Relaxed structures from a DFT study of atomic H adsorbed on Ru(0001) precovered with 5.9 C2H5 per nm²

They can include metastable forms and reference structures, such as a clean host or a free molecule. Learned potentials proposed many of the starting structures, and made any amorphous part.

A slab (C12H31Ru64), relaxed in rev-vdW-DF2 with the first 32 atoms held:
107
Lattice="10.8425 0 0 -5.4212 9.3898 0 0 0 22.5" pbc="T T F"
Ru 0 1.565 6
Ru 2.711 1.565 6
Ru 5.421 1.565 6
Ru 8.132 1.565 6
Ru -1.355 3.912 6
Ru 1.355 3.912 6
Ru 4.066 3.912 6
Ru 6.777 3.912 6
Ru -2.711 6.26 6
Ru 0 6.26 6
Ru 2.711 6.26 6
Ru 5.421 6.26 6
Ru -4.066 8.607 6
Ru -1.355 8.607 6
Ru 1.355 8.607 6
Ru 4.066 8.607 6
Ru 1.355 0.783 8.138
Ru 4.066 0.783 8.138
Ru 6.777 0.783 8.138
Ru 9.487 0.783 8.138
Ru 0 3.13 8.138
Ru 2.711 3.13 8.138
Ru 5.421 3.13 8.138
Ru 8.132 3.13 8.138
Ru -1.355 5.477 8.138
Ru 1.355 5.477 8.138
Ru 4.066 5.477 8.138
Ru 6.777 5.477 8.138
Ru -2.711 7.825 8.138
Ru 0 7.825 8.138
Ru 2.711 7.825 8.138
Ru 5.421 7.825 8.138
Ru -1.346 8.623 10.247
Ru 0.004 1.568 10.279
Ru 2.727 1.571 10.27
Ru 5.41 1.568 10.259
Ru 8.133 1.576 10.266
Ru -1.353 3.93 10.256
Ru 1.374 3.907 10.279
Ru 4.072 3.894 10.257
Ru 6.782 3.891 10.262
Ru -2.698 6.269 10.263
Ru 0.014 6.259 10.277
Ru 2.719 6.258 10.26
Ru 5.412 6.281 10.256
Ru -4.078 8.604 10.278
Ru 1.367 8.591 10.273
Ru 4.07 8.592 10.264
Ru 1.36 0.783 12.313
Ru 6.797 0.772 12.334
Ru 9.495 0.768 12.307
Ru -0.007 3.163 12.308
Ru 8.161 3.16 12.335
Ru 1.374 5.503 12.321
Ru 4.062 5.483 12.316
Ru 6.765 5.465 12.281
Ru -0.013 7.816 12.338
Ru -2.695 7.85 12.308
Ru 4.048 0.726 12.409
Ru 2.669 3.151 12.399
Ru 5.411 3.24 12.382
Ru -1.358 5.422 12.35
Ru 2.694 7.905 12.375
Ru 5.456 7.861 12.397
H 5.379 1.66 13.321
C 5.505 4.541 14.09
H 6.389 5.3 14.136
C -1.319 8.738 14.094
C 2.598 9.174 14.121
H 7.205 0.614 14.191
H 8.5 3.43 14.241
C -1.482 4.205 14.153
H 4.612 5.25 14.236
H -2.221 8.039 14.235
H -0.44 7.961 14.168
H 8.955 0.407 14.3
H -0.58 3.558 14.356
C 2.182 3.268 14.506
H 1.275 5.298 14.529
C 5.807 7.931 14.535
H 1.47 0.449 14.595
H 1.314 2.621 14.714
H 6.644 7.245 14.746
H 3.045 2.764 14.97
H 4.917 7.471 14.992
C 1.953 4.638 15.135
H -0.18 0.553 15.241
C -4.727 9.28 15.171
H 2.883 5.206 15.272
H -2.596 5.67 15.343
C 4.233 0.068 15.449
H 6.569 3.192 15.432
C 5.662 3.814 15.436
C -1.662 5.093 15.398
H 1.383 7.855 15.364
C 2.352 8.372 15.412
H 5.182 0.62 15.498
H -0.833 5.811 15.482
H 3.418 0.789 15.594
H 4.807 3.152 15.627
H 3.122 7.605 15.561
H 1.457 4.565 16.123
H -4.31 9.177 16.193
H -1.685 4.491 16.326
H 5.737 4.528 16.277
H -1.214 8.742 16.291
H 2.351 9.028 16.302

A slab (C12H31Ru64), relaxed in rev-vdW-DF2 with the first 32 atoms held:
107
Lattice="10.8425 0 0 -5.4212 9.3898 0 0 0 22.5" pbc="T T F"
Ru 0 1.565 6
Ru 2.711 1.565 6
Ru 5.421 1.565 6
Ru 8.132 1.565 6
Ru -1.355 3.912 6
Ru 1.355 3.912 6
Ru 4.066 3.912 6
Ru 6.777 3.912 6
Ru -2.711 6.26 6
Ru 0 6.26 6
Ru 2.711 6.26 6
Ru 5.421 6.26 6
Ru -4.066 8.607 6
Ru -1.355 8.607 6
Ru 1.355 8.607 6
Ru 4.066 8.607 6
Ru 1.355 0.783 8.138
Ru 4.066 0.783 8.138
Ru 6.777 0.783 8.138
Ru 9.487 0.783 8.138
Ru 0 3.13 8.138
Ru 2.711 3.13 8.138
Ru 5.421 3.13 8.138
Ru 8.132 3.13 8.138
Ru -1.355 5.477 8.138
Ru 1.355 5.477 8.138
Ru 4.066 5.477 8.138
Ru 6.777 5.477 8.138
Ru -2.711 7.825 8.138
Ru 0 7.825 8.138
Ru 2.711 7.825 8.138
Ru 5.421 7.825 8.138
Ru 8.142 1.577 10.239
Ru 4.074 3.928 10.242
Ru -1.345 8.627 10.245
Ru -0.002 1.579 10.281
Ru 2.716 1.571 10.274
Ru 5.424 1.573 10.264
Ru -1.348 3.898 10.264
Ru 1.346 3.912 10.28
Ru 6.79 3.895 10.265
Ru -2.705 6.273 10.259
Ru 0.013 6.26 10.284
Ru 2.722 6.26 10.266
Ru 5.406 6.273 10.269
Ru -4.069 8.591 10.277
Ru 1.37 8.595 10.264
Ru 4.077 8.579 10.284
Ru 4.08 0.73 12.343
Ru 1.354 0.75 12.323
Ru 6.791 0.791 12.301
Ru 9.465 0.823 12.299
Ru 5.405 3.145 12.326
Ru 2.73 3.162 12.311
Ru -1.344 5.464 12.302
Ru 1.356 5.502 12.332
Ru 6.788 5.471 12.296
Ru -2.671 7.848 12.311
Ru -0.001 7.84 12.329
Ru 0.044 3.164 12.4
Ru 8.127 3.226 12.363
Ru 4.073 5.426 12.396
Ru 2.699 7.924 12.415
Ru 5.471 7.904 12.448
H 4.078 7.023 13.378
C 4.126 4.05 14.086
C 7.98 4.493 14.112
C -1.268 8.848 14.1
C 2.526 9.3 14.107
H 7.043 0.65 14.179
H 4.985 3.251 14.165
H 3.208 3.368 14.225
H 7.127 5.285 14.174
H -2.141 8.127 14.249
H -0.37 8.126 14.229
H 1.335 0.349 14.264
H 8.806 0.642 14.261
H -1.952 5.144 14.308
C -4.883 8.907 14.329
C 0.42 3.238 14.533
H 1.443 5.206 14.556
H 10.504 0.071 14.693
H 1.257 2.555 14.753
H -0.468 2.778 14.994
C 0.705 4.604 15.151
H -0.193 5.231 15.242
H -3.612 7.314 15.215
H 6.802 3.115 15.329
C 4.182 0.315 15.38
H 3.297 0.967 15.431
H 5.07 0.964 15.391
C 7.756 3.658 15.386
C 4.257 4.769 15.441
H 1.578 7.798 15.387
C 2.424 8.501 15.417
H 8.551 2.911 15.518
H 5.22 5.293 15.495
C -4.429 8 15.482
H 3.461 5.514 15.565
H 3.338 7.91 15.571
H 5.567 7.376 15.802
H 1.159 4.522 16.159
H 4.203 4.059 16.287
H 7.739 4.293 16.29
H -1.221 9.079 16.291
H 2.294 9.166 16.29
H -4.105 8.593 16.357

A slab (C12H31Ru64), relaxed in rev-vdW-DF2 with the first 32 atoms held:
107
Lattice="10.8425 0 0 -5.4212 9.3898 0 0 0 22.5" pbc="T T F"
Ru 0 1.565 6
Ru 2.711 1.565 6
Ru 5.421 1.565 6
Ru 8.132 1.565 6
Ru -1.355 3.912 6
Ru 1.355 3.912 6
Ru 4.066 3.912 6
Ru 6.777 3.912 6
Ru -2.711 6.26 6
Ru 0 6.26 6
Ru 2.711 6.26 6
Ru 5.421 6.26 6
Ru -4.066 8.607 6
Ru -1.355 8.607 6
Ru 1.355 8.607 6
Ru 4.066 8.607 6
Ru 1.355 0.783 8.138
Ru 4.066 0.783 8.138
Ru 6.777 0.783 8.138
Ru 9.487 0.783 8.138
Ru 0 3.13 8.138
Ru 2.711 3.13 8.138
Ru 5.421 3.13 8.138
Ru 8.132 3.13 8.138
Ru -1.355 5.477 8.138
Ru 1.355 5.477 8.138
Ru 4.066 5.477 8.138
Ru 6.777 5.477 8.138
Ru -2.711 7.825 8.138
Ru 0 7.825 8.138
Ru 2.711 7.825 8.138
Ru 5.421 7.825 8.138
Ru 4.074 3.924 10.237
Ru -0.013 1.586 10.257
Ru 2.723 1.573 10.267
Ru 5.434 1.565 10.278
Ru 8.142 1.563 10.262
Ru -1.353 3.898 10.266
Ru 1.344 3.909 10.277
Ru 6.79 3.896 10.27
Ru -2.71 6.275 10.266
Ru 0.003 6.262 10.279
Ru 2.728 6.268 10.278
Ru 5.41 6.267 10.256
Ru -4.063 8.587 10.259
Ru -1.352 8.626 10.264
Ru 1.376 8.602 10.273
Ru 4.077 8.586 10.268
Ru 1.337 0.776 12.281
Ru 6.793 0.803 12.323
Ru 9.482 0.799 12.322
Ru 5.405 3.134 12.333
Ru 2.727 3.159 12.307
Ru -1.357 5.47 12.307
Ru 1.35 5.474 12.317
Ru 6.786 5.475 12.305
Ru -2.692 7.855 12.337
Ru -0.002 7.852 12.302
Ru 4.055 0.726 12.355
Ru 0.033 3.17 12.395
Ru 8.115 3.216 12.376
Ru 4.077 5.411 12.383
Ru 2.647 7.857 12.443
Ru 5.434 7.921 12.394
H 4.099 7.005 13.321
C 4.141 4.072 14.096
C 7.98 4.534 14.101
C -5.342 9.258 14.084
H 0.952 0.628 14.153
H 10.014 0.567 14.223
H 4.998 3.273 14.176
H 3.223 3.398 14.246
H 7.137 5.346 14.166
C -1.567 8.976 14.199
H -1.945 5.185 14.285
H -2.417 8.192 14.259
H -0.669 8.354 14.434
H 6.608 0.737 14.456
C 0.395 3.293 14.527
H 1.483 5.214 14.511
C 2.022 8.058 14.526
H 1.101 7.47 14.684
H 1.229 2.609 14.756
H -0.496 2.856 15.003
C 7.256 0.068 15.092
C 0.713 4.662 15.113
H 2.799 7.523 15.095
H 8.206 0.603 15.228
H -0.163 5.323 15.179
H 2.695 1.08 15.321
C 3.622 0.497 15.417
H 6.803 3.192 15.358
C 7.756 3.737 15.398
C 4.287 4.821 15.432
H 5.221 5.399 15.446
H -4.337 7.864 15.431
C 5.611 8.505 15.42
H 4.45 1.214 15.52
H 8.549 2.993 15.552
H 3.457 5.525 15.575
H 4.738 7.857 15.574
H 6.732 0.057 16.069
H 1.156 4.596 16.127
H 4.296 4.125 16.293
H 7.739 4.4 16.282
H -5.166 9.204 16.273
H -1.859 9.303 16.354

A slab (C12H31Ru64), relaxed in rev-vdW-DF2 with the first 32 atoms held:
107
Lattice="10.8425 0 0 -5.4212 9.3898 0 0 0 22.5" pbc="T T F"
Ru 0 1.565 6
Ru 2.711 1.565 6
Ru 5.421 1.565 6
Ru 8.132 1.565 6
Ru -1.355 3.912 6
Ru 1.355 3.912 6
Ru 4.066 3.912 6
Ru 6.777 3.912 6
Ru -2.711 6.26 6
Ru 0 6.26 6
Ru 2.711 6.26 6
Ru 5.421 6.26 6
Ru -4.066 8.607 6
Ru -1.355 8.607 6
Ru 1.355 8.607 6
Ru 4.066 8.607 6
Ru 1.355 0.783 8.138
Ru 4.066 0.783 8.138
Ru 6.777 0.783 8.138
Ru 9.487 0.783 8.138
Ru 0 3.13 8.138
Ru 2.711 3.13 8.138
Ru 5.421 3.13 8.138
Ru 8.132 3.13 8.138
Ru -1.355 5.477 8.138
Ru 1.355 5.477 8.138
Ru 4.066 5.477 8.138
Ru 6.777 5.477 8.138
Ru -2.711 7.825 8.138
Ru 0 7.825 8.138
Ru 2.711 7.825 8.138
Ru 5.421 7.825 8.138
Ru 4.074 3.924 10.237
Ru -0.012 1.586 10.257
Ru 2.723 1.574 10.266
Ru 5.434 1.565 10.278
Ru 8.143 1.564 10.262
Ru -1.352 3.899 10.266
Ru 1.344 3.908 10.277
Ru 6.79 3.896 10.269
Ru -2.71 6.274 10.265
Ru 0.003 6.263 10.28
Ru 2.728 6.269 10.279
Ru 5.41 6.267 10.256
Ru -4.063 8.587 10.259
Ru -1.352 8.626 10.262
Ru 1.376 8.602 10.274
Ru 4.077 8.586 10.27
Ru 1.338 0.776 12.281
Ru 6.794 0.803 12.324
Ru 9.483 0.8 12.322
Ru 5.405 3.134 12.333
Ru 2.727 3.158 12.307
Ru -1.357 5.471 12.306
Ru 1.35 5.474 12.318
Ru 6.786 5.475 12.304
Ru -2.691 7.855 12.335
Ru -0.004 7.853 12.303
Ru 4.056 0.727 12.353
Ru 0.034 3.171 12.394
Ru 8.116 3.217 12.376
Ru 4.078 5.41 12.382
Ru 2.649 7.859 12.445
Ru 5.435 7.922 12.395
H 4.101 7.005 13.321
C 4.141 4.072 14.097
C 7.983 4.538 14.101
C -5.335 9.258 14.086
H 0.958 0.631 14.152
H 10.022 0.564 14.229
H 4.998 3.274 14.176
H 3.224 3.397 14.247
H 7.137 5.347 14.166
C -1.548 8.958 14.187
H -1.944 5.193 14.284
H -2.399 8.175 14.255
H 6.604 0.739 14.447
H -0.647 8.333 14.414
C 0.4 3.302 14.524
H 1.492 5.224 14.492
C 2.049 8.072 14.534
H 1.139 7.471 14.706
H 1.23 2.615 14.758
H -0.494 2.873 15.005
C 7.265 0.085 15.087
C 0.724 4.673 15.1
H 2.84 7.558 15.102
H 8.207 0.634 15.215
H -0.15 5.335 15.169
H 2.715 1.047 15.326
C 3.651 0.477 15.41
H 6.812 3.188 15.357
C 7.763 3.737 15.397
C 4.287 4.821 15.432
H 5.228 5.39 15.448
H -4.312 7.869 15.425
C 5.63 8.502 15.42
H 4.471 1.205 15.5
H 8.559 2.997 15.55
H 3.464 5.534 15.571
H 4.764 7.847 15.577
H 6.744 0.077 16.066
H 1.175 4.614 16.111
H 4.285 4.127 16.294
H 7.744 4.399 16.283
H -5.149 9.199 16.275
H -1.808 9.282 16.348

A slab (C12H31Ru64), relaxed in rev-vdW-DF2 with the first 32 atoms held:
107
Lattice="10.8425 0 0 -5.4212 9.3898 0 0 0 22.5" pbc="T T F"
Ru 0 1.565 6
Ru 2.711 1.565 6
Ru 5.421 1.565 6
Ru 8.132 1.565 6
Ru -1.355 3.912 6
Ru 1.355 3.912 6
Ru 4.066 3.912 6
Ru 6.777 3.912 6
Ru -2.711 6.26 6
Ru 0 6.26 6
Ru 2.711 6.26 6
Ru 5.421 6.26 6
Ru -4.066 8.607 6
Ru -1.355 8.607 6
Ru 1.355 8.607 6
Ru 4.066 8.607 6
Ru 1.355 0.783 8.138
Ru 4.066 0.783 8.138
Ru 6.777 0.783 8.138
Ru 9.487 0.783 8.138
Ru 0 3.13 8.138
Ru 2.711 3.13 8.138
Ru 5.421 3.13 8.138
Ru 8.132 3.13 8.138
Ru -1.355 5.477 8.138
Ru 1.355 5.477 8.138
Ru 4.066 5.477 8.138
Ru 6.777 5.477 8.138
Ru -2.711 7.825 8.138
Ru 0 7.825 8.138
Ru 2.711 7.825 8.138
Ru 5.421 7.825 8.138
Ru 8.143 1.577 10.239
Ru 4.074 3.927 10.243
Ru -1.344 8.627 10.245
Ru -0.001 1.579 10.281
Ru 2.716 1.571 10.274
Ru 5.424 1.573 10.264
Ru -1.348 3.898 10.264
Ru 1.346 3.912 10.28
Ru 6.79 3.894 10.265
Ru -2.705 6.273 10.259
Ru 0.014 6.259 10.285
Ru 2.722 6.259 10.265
Ru 5.406 6.273 10.268
Ru -4.069 8.591 10.277
Ru 1.37 8.595 10.264
Ru 4.077 8.579 10.284
Ru 1.355 0.749 12.323
Ru 4.08 0.729 12.342
Ru 6.791 0.791 12.301
Ru 9.465 0.822 12.3
Ru 5.405 3.144 12.326
Ru 2.729 3.162 12.311
Ru -1.343 5.463 12.303
Ru 1.356 5.502 12.332
Ru 6.788 5.471 12.296
Ru -2.67 7.848 12.31
Ru 0 7.839 12.329
Ru 0.044 3.162 12.401
Ru 8.127 3.226 12.363
Ru 4.073 5.425 12.397
Ru 2.699 7.923 12.415
Ru 5.472 7.903 12.447
H 4.077 7.021 13.378
C 4.126 4.048 14.086
C 7.983 4.496 14.109
C -1.267 8.85 14.101
C 2.529 9.301 14.107
H 7.047 0.652 14.179
H 4.986 3.249 14.164
H 3.208 3.364 14.223
H 7.125 5.284 14.172
H -0.369 8.128 14.229
H 1.339 0.342 14.265
H 8.81 0.642 14.261
H -1.953 5.152 14.303
H -2.14 8.13 14.25
C -4.88 8.901 14.33
C 0.422 3.214 14.535
H 1.422 5.189 14.589
H 10.508 0.066 14.696
H 1.268 2.539 14.746
H -0.46 2.734 14.99
C 0.69 4.573 15.174
H -3.609 7.306 15.212
H 6.819 3.107 15.328
H -0.215 5.19 15.271
C 4.184 0.317 15.38
H 3.299 0.969 15.433
H 5.072 0.966 15.391
C 7.766 3.662 15.385
C 4.254 4.762 15.442
H 1.58 7.804 15.392
C 2.428 8.504 15.418
H 8.571 2.927 15.522
H 5.217 5.285 15.5
C -4.426 7.991 15.48
H 3.458 5.507 15.568
H 3.341 7.912 15.572
H 5.57 7.366 15.799
H 1.139 4.48 16.183
H 4.197 4.05 16.286
H 7.738 4.301 16.287
H -1.218 9.081 16.291
H 2.301 9.172 16.29
H -4.103 8.582 16.358
